Relaxed surfaces of Zn3Mg2O5 (Pna21)

Miller indices refer to the conventional cell with roughly a = 5.6 Å, b = 16.3 Å, c = 5.2 Å. A slab's termination, or an adsorbate's site, needn't be the most stable one. Unless it was free, the lattice is the bulk crystal's, which may come from another functional.

A (010) slab (8 Mg, 20 O and 12 Zn atoms), relaxed in r2SCAN with the first 16 atoms held:
40
Lattice="5.1708 0 0 0 5.6288 0 0 0 28.9346" pbc="T T F"
Mg 0.004 0.92 12.034
O 1.98 0.942 12.044
Zn 2.592 4.69 12.027
O 4.577 4.684 12.015
O 4.565 1.869 13.644
Zn 5.165 3.754 13.649
Mg 2.592 1.881 13.661
O 1.983 3.747 13.651
O 1.981 0.943 15.273
Zn 5.166 0.936 15.278
Zn 2.581 4.693 15.274
O 4.567 4.686 15.278
Zn 2.58 1.875 16.903
O 4.568 1.882 16.9
Mg 0.007 3.748 16.89
O 1.979 3.759 16.907
O 4.536 1.828 7.161
O 1.954 3.768 7.184
Zn 2.699 2.069 7.386
Zn 0.121 3.532 7.377
Zn 5.163 0.899 8.744
Mg 2.592 4.725 8.74
O 1.972 0.944 8.792
O 4.558 4.657 8.79
Zn 2.597 1.887 10.427
O 4.58 1.856 10.412
Mg 0.006 3.725 10.418
O 1.985 3.77 10.384
Zn 0.009 0.938 18.523
O 1.997 0.961 18.546
Mg 2.591 4.72 18.497
O 4.568 4.685 18.51
O 1.985 3.772 20.117
Mg 2.589 1.921 20.182
O 4.565 1.865 20.176
Zn 0.003 3.748 20.181
Zn 2.713 4.886 21.521
Mg 0.087 0.812 21.656
O 1.965 0.953 21.742
O 4.554 4.678 21.763

A (110) slab (16 Mg, 40 O and 24 Zn atoms), relaxed in r2SCAN:
80
Lattice="5.1708 0 0 0 17.1753 0 0 0 25.3416" pbc="T T F"
O 1.946 5.205 7.181
Mg 0.073 5.323 7.261
O 4.535 7.045 7.534
Zn 2.697 6.825 7.714
O 1.944 10.775 8.235
O 1.954 2.15 8.293
Mg 2.573 3.944 8.51
O 4.542 4.011 8.53
Zn 0.108 10.946 8.484
Zn 0.133 2.259 8.567
O 4.53 12.652 8.638
Zn 2.692 12.395 8.789
Mg 5.161 7.725 9.215
O 1.956 7.703 9.283
O 1.96 16.247 9.399
Zn 2.542 0.882 9.59
Mg 2.583 9.527 9.565
O 4.546 9.543 9.618
O 4.528 0.944 9.721
Zn 0.135 16.368 9.654
O 1.972 4.605 10.321
Zn 5.155 4.661 10.368
Mg 0.003 13.249 10.358
O 1.962 13.221 10.394
Zn 2.578 6.446 10.689
O 4.563 6.5 10.673
Mg 2.587 15.042 10.742
O 4.543 15.044 10.802
O 1.976 10.138 11.358
Zn 5.158 10.149 11.413
O 1.952 1.525 11.467
Mg 5.157 1.58 11.507
Zn 2.549 3.37 11.753
O 4.546 3.417 11.773
Zn 2.577 11.965 11.802
O 4.563 11.997 11.767
O 1.959 7.053 12.463
Mg 5.151 7.071 12.461
O 1.98 15.64 12.531
Zn 0.004 15.648 12.595
Zn 2.589 8.906 12.746
O 4.565 8.914 12.81
Mg 2.566 0.308 12.88
O 4.545 0.326 12.878
Zn 5.162 12.589 13.54
O 1.961 3.961 13.568
Zn 5.135 4.009 13.589
O 1.978 12.557 13.574
Mg 2.571 5.799 13.835
O 4.538 5.854 13.874
Zn 2.573 14.405 13.928
O 4.562 14.416 13.984
O 1.957 9.51 14.539
Mg 0.001 9.512 14.6
O 1.978 0.879 14.669
Zn 5.164 0.933 14.653
O 4.548 11.334 14.948
Zn 2.569 2.717 14.974
O 4.557 2.774 15.02
Mg 2.588 11.305 14.983
O 1.943 6.435 15.621
Zn 2.72 8.186 15.687
O 1.961 15.011 15.724
Zn 5.127 6.496 15.752
Mg 5.169 15.027 15.776
O 4.545 8.308 15.943
Mg 2.576 16.829 16.126
O 4.541 16.851 16.059
Zn 0.107 12.159 16.553
O 1.945 11.902 16.703
O 1.957 3.368 16.811
Mg 5.158 3.435 16.831
Zn 2.719 5.12 16.775
Zn 2.694 13.609 16.857
O 4.54 5.229 17.049
O 4.53 13.78 17.107
Zn 0.111 0.553 17.627
O 1.949 0.334 17.807
Mg 2.658 2.055 18.08
O 4.531 2.173 18.16

A (010) slab (8 Mg, 20 O and 12 Zn atoms), relaxed in r2SCAN:
40
Lattice="5.1708 0 0 0 5.6288 0 0 0 28.954" pbc="T T F"
O 1.954 0.942 7.211
O 4.541 4.666 7.174
Mg 0.077 0.798 7.285
Zn 2.705 4.88 7.442
Mg 2.582 1.902 8.772
O 4.553 1.851 8.765
O 1.962 3.748 8.823
Zn 5.154 3.732 8.752
Zn 5.161 0.925 10.418
O 1.978 0.952 10.406
O 4.56 4.675 10.417
Zn 2.577 4.702 10.451
Zn 2.574 1.873 12.039
O 4.563 1.875 12.037
Mg 5.17 3.743 12.032
O 1.971 3.757 12.064
Zn 0 0.934 13.665
O 1.985 0.943 13.674
Mg 2.584 4.707 13.671
O 4.56 4.681 13.654
Mg 2.584 1.893 15.283
O 4.56 1.867 15.3
Zn 0 3.749 15.289
O 1.985 3.757 15.28
O 1.971 0.943 16.89
Mg 5.17 0.928 16.922
Zn 2.574 4.687 16.915
O 4.563 4.689 16.917
Zn 2.577 1.888 18.503
O 4.56 1.86 18.537
Zn 5.161 3.739 18.536
O 1.978 3.767 18.548
O 1.962 0.934 20.131
Zn 5.154 0.918 20.202
Mg 2.582 4.716 20.182
O 4.553 4.665 20.189
Zn 2.705 2.065 21.512
Mg 0.077 3.612 21.669
O 1.954 3.756 21.743
O 4.541 1.851 21.78

A (100) slab (16 Mg, 40 O and 24 Zn atoms), relaxed in r2SCAN:
80
Lattice="5.1708 0 0 0 16.2267 0 0 0 23.7368" pbc="T T F"
O 1.974 1.626 7.208
O 1.967 4.88 7.225
O 1.976 8.097 7.222
O 1.976 11.369 7.228
O 1.962 14.592 7.223
Mg 0.099 4.857 7.332
Mg 0.098 14.614 7.366
Zn 0.155 1.621 7.544
Zn 0.161 8.115 7.527
Zn 0.159 11.349 7.528
Zn 2.561 3.26 8.033
Zn 2.557 9.73 8.014
Zn 2.549 16.213 8.026
O 4.558 3.263 8.134
Mg 2.587 6.484 8.061
O 4.551 6.468 8.109
Mg 2.583 12.989 8.058
O 4.547 12.994 8.112
O 4.539 16.217 8.126
O 4.539 9.731 8.171
O 1.958 0.004 9.991
O 1.954 3.23 9.997
Mg 5.158 3.255 10.032
O 1.97 6.486 9.973
Zn 5.166 6.476 10.048
O 1.951 9.744 9.992
Zn 0.007 12.986 10.043
O 1.976 12.969 9.973
Zn 5.161 16.223 10.05
Mg 5.161 9.725 10.068
Mg 2.567 1.614 10.909
O 4.54 1.634 10.937
Zn 2.563 4.856 10.9
Zn 2.553 8.119 10.896
O 4.542 8.101 10.943
Mg 2.565 11.356 10.91
O 4.541 11.356 10.937
Zn 2.552 14.603 10.895
O 4.544 14.599 10.948
O 4.551 4.86 10.952
O 1.958 1.627 12.788
Zn 5.137 1.623 12.842
O 1.955 4.87 12.8
Mg 5.151 4.871 12.827
O 1.957 8.126 12.794
Zn 5.138 8.108 12.841
O 1.966 11.367 12.785
Zn 5.148 11.371 12.837
O 1.955 14.593 12.8
Mg 5.153 14.613 12.828
Zn 2.576 0.004 13.687
Zn 2.593 3.241 13.694
Mg 2.576 6.502 13.669
O 4.537 6.483 13.745
Zn 2.581 9.751 13.689
Mg 2.573 12.972 13.705
O 4.54 12.996 13.739
O 4.544 16.223 13.746
O 4.562 3.257 13.764
O 4.555 9.74 13.763
O 1.954 0.01 15.611
O 1.962 3.233 15.625
O 1.954 6.496 15.566
O 1.965 9.759 15.628
O 1.972 12.964 15.603
Zn 5.135 0.014 15.711
Mg 5.169 3.237 15.679
Zn 5.143 6.496 15.723
Mg 0.001 9.742 15.676
Zn 5.146 12.966 15.704
Zn 2.745 4.878 16.209
Zn 2.746 8.112 16.21
Zn 2.74 14.606 16.193
Mg 2.683 1.613 16.371
Mg 2.684 11.37 16.404
O 4.547 1.635 16.514
O 4.561 4.858 16.509
O 4.561 8.13 16.515
O 4.553 11.347 16.512
O 4.56 14.601 16.529

A (120) slab (24 Mg, 60 O and 36 Zn atoms), relaxed in r2SCAN:
120
Lattice="5.1708 0 0 0 19.7495 0 0 0 27.8838" pbc="T T F"
O 4.55 19.535 7.151
O 1.948 17.625 7.357
Zn 2.722 19.317 7.364
Zn 0.11 17.861 7.538
O 4.527 13.904 7.655
O 1.939 11.986 7.814
Zn 2.692 13.69 7.872
Zn 0.102 12.224 7.996
O 4.525 8.207 8.108
O 1.93 6.344 8.29
Mg 0.047 6.461 8.316
Zn 2.687 8.053 8.348
Mg 0.007 0.922 8.59
O 4.556 2.741 8.566
O 1.972 0.822 8.681
Zn 2.733 2.575 8.847
Mg 2.583 16.783 8.978
O 4.548 16.825 9.009
Mg 5.168 14.975 9.129
O 1.959 14.947 9.17
Mg 2.578 11.164 9.444
Mg 5.156 9.323 9.539
O 4.544 11.191 9.475
O 1.951 9.327 9.623
Mg 2.57 5.57 9.94
O 4.538 5.605 9.931
Zn 5.148 3.74 10.092
O 1.955 3.726 10.153
O 4.568 0.045 10.325
Mg 2.585 19.742 10.403
O 1.988 17.882 10.524
Zn 0 17.921 10.552
O 4.563 14.162 10.84
Zn 2.574 14.133 10.878
O 1.978 12.258 11
Zn 5.157 12.284 11.023
Zn 2.582 8.534 11.332
O 4.563 8.565 11.284
O 1.97 6.662 11.479
Zn 5.151 6.695 11.47
O 4.556 2.943 11.819
O 1.985 1.047 11.938
Zn 5.164 1.072 11.912
Zn 2.577 2.927 11.858
Zn 2.572 17.085 12.229
O 4.563 17.103 12.237
O 1.975 15.216 12.408
Zn 5.157 15.225 12.388
Zn 2.58 11.484 12.715
O 4.568 11.483 12.718
Mg 5.165 9.613 12.817
O 1.968 9.611 12.865
Zn 2.572 5.882 13.179
O 4.556 5.879 13.165
Mg 5.167 4.024 13.332
O 1.966 4.008 13.373
Mg 2.583 0.274 13.645
O 4.561 0.262 13.624
Mg 0.001 18.149 13.783
O 1.975 18.157 13.785
Mg 2.587 14.434 14.101
O 4.561 14.427 14.099
Mg 5.169 12.56 14.239
O 1.976 12.572 14.26
O 4.552 8.826 14.511
Mg 2.581 8.81 14.552
O 1.971 6.955 14.719
Zn 5.157 6.952 14.704
O 4.553 3.223 15.018
Mg 2.58 3.221 15.067
O 1.982 1.351 15.166
Zn 5.166 1.35 15.169
Zn 2.572 17.359 15.495
O 4.56 17.368 15.476
O 1.977 15.481 15.646
Zn 5.157 15.499 15.655
O 4.571 11.787 15.946
Zn 5.162 9.907 16.025
Zn 2.579 11.762 15.972
O 1.971 9.891 16.065
Zn 2.565 6.14 16.414
O 4.555 6.172 16.405
O 1.978 4.269 16.6
Zn 5.167 4.3 16.551
Zn 2.571 0.55 16.861
O 4.563 0.577 16.884
O 1.977 18.422 17.044
Zn 5.159 18.451 17.006
Zn 2.585 14.663 17.332
O 4.573 14.702 17.36
Mg 5.17 12.841 17.481
O 1.982 12.789 17.559
O 4.54 9.109 17.731
Zn 2.563 9.094 17.792
Mg 5.155 7.264 17.943
O 1.953 7.229 17.953
Mg 2.571 3.512 18.345
O 4.537 3.507 18.26
O 1.959 1.643 18.409
Mg 5.163 1.67 18.439
O 4.545 17.637 18.714
Mg 2.582 17.608 18.755
O 1.962 15.758 18.875
Mg 5.169 15.8 18.905
Zn 0.147 10.259 19.037
O 4.557 12.012 19.203
O 1.97 10.094 19.318
Mg 2.593 11.912 19.294
Zn 0.102 4.781 19.536
Mg 2.633 6.373 19.568
O 4.516 6.49 19.593
O 1.94 4.627 19.776
Zn 2.688 0.61 19.888
Zn 0.107 18.893 20.012
O 4.524 0.849 20.07
O 1.942 18.68 20.229
Zn 2.695 14.723 20.346
Zn 0.137 13.266 20.519
O 4.533 14.959 20.527
O 1.964 13.049 20.733

A (130) slab (24 Mg, 60 O and 36 Zn atoms), relaxed in r2SCAN:
120
Lattice="5.1708 0 0 0 23.4192 0 0 0 26.5366" pbc="T T F"
O 4.529 16.754 7.168
Zn 2.699 16.654 7.451
O 1.93 14.982 7.766
Mg 0.048 15.103 7.768
O 4.554 8.375 7.958
O 4.538 19.977 7.954
Mg 2.666 19.964 8.084
Zn 2.726 8.209 8.215
Mg 5.146 18.193 8.301
O 1.952 18.202 8.378
O 1.958 6.54 8.524
Zn 0.119 6.804 8.651
O 4.554 23.18 8.735
O 4.554 11.549 8.769
Zn 2.728 23.108 9.028
Mg 0.008 9.772 9.148
Zn 2.733 11.442 9.084
Zn 5.124 21.379 9.101
O 1.952 21.374 9.189
O 1.973 9.691 9.262
O 4.559 2.951 9.525
Mg 2.568 14.571 9.541
O 4.533 14.606 9.521
Zn 2.735 2.866 9.796
Zn 5.143 1.165 9.892
O 1.957 1.13 10.028
O 1.95 12.819 10.143
Zn 5.145 12.823 10.077
Zn 2.582 17.743 10.245
O 4.558 17.764 10.188
Mg 2.594 6.052 10.286
O 4.558 6.077 10.297
Mg 0.012 4.272 10.758
O 1.966 4.283 10.826
O 1.963 15.963 10.807
Zn 5.143 15.994 10.795
O 4.565 9.266 11.022
O 4.55 20.936 11.023
Mg 2.582 9.23 11.122
Zn 2.584 20.924 11.061
O 1.957 19.118 11.517
Mg 5.149 19.127 11.461
O 1.987 7.423 11.58
Zn 0.002 7.466 11.582
O 4.544 0.695 11.816
Mg 2.578 0.688 11.872
O 4.548 12.409 11.93
Zn 2.568 12.394 11.982
O 1.959 22.309 12.322
Mg 5.15 22.306 12.274
O 1.979 10.566 12.417
Zn 5.161 10.593 12.37
O 4.559 3.857 12.592
Zn 2.563 15.549 12.638
O 4.547 15.546 12.623
Zn 2.583 3.85 12.671
O 1.967 2.039 13.14
Zn 5.143 2.044 13.106
O 1.959 13.767 13.24
Mg 5.158 13.775 13.194
Mg 2.572 18.694 13.343
O 4.544 18.703 13.297
Zn 2.557 7.006 13.431
O 4.552 7.011 13.396
O 1.974 5.193 13.944
Zn 5.168 5.2 13.865
O 1.962 16.923 13.914
Zn 5.149 16.92 13.899
O 4.564 21.903 14.12
O 4.544 10.16 14.214
Zn 2.576 21.876 14.166
Mg 2.564 10.163 14.263
O 1.963 20.061 14.607
Zn 5.153 20.075 14.555
O 1.958 8.355 14.721
Mg 5.164 8.362 14.665
Zn 2.587 1.584 14.955
O 4.573 1.627 14.956
O 4.542 13.351 15.02
Mg 2.563 13.343 15.075
Mg 5.167 23.239 15.415
O 1.965 11.533 15.514
Zn 5.169 11.545 15.476
O 1.98 23.203 15.514
O 4.551 4.767 15.711
Zn 2.557 16.476 15.742
O 4.549 16.506 15.729
Mg 2.597 4.778 15.779
O 1.972 2.973 16.24
Mg 0.008 2.998 16.251
O 1.972 14.705 16.349
Zn 5.168 14.726 16.291
O 4.535 19.65 16.394
O 4.543 7.92 16.509
Zn 2.559 19.646 16.459
Zn 2.558 7.885 16.644
Zn 0.15 6.184 16.741
O 1.974 6.099 17.011
O 1.948 17.863 17.015
Mg 5.154 17.898 16.995
O 4.538 11.095 17.347
O 4.558 22.778 17.275
Zn 2.539 11.09 17.435
Mg 2.594 22.697 17.389
Zn 0.143 9.361 17.509
Zn 0.147 21.027 17.453
O 1.969 9.289 17.802
O 1.969 20.92 17.768
Zn 2.704 2.246 17.885
O 4.544 2.51 18.013
Mg 2.561 14.276 18.236
O 4.537 14.267 18.159
Zn 0.141 0.841 18.321
Mg 0.081 12.505 18.452
O 1.969 0.675 18.579
O 1.953 12.492 18.583
Mg 2.633 17.367 18.768
O 4.516 17.487 18.771
Zn 0.113 15.815 19.086
O 1.944 15.715 19.368
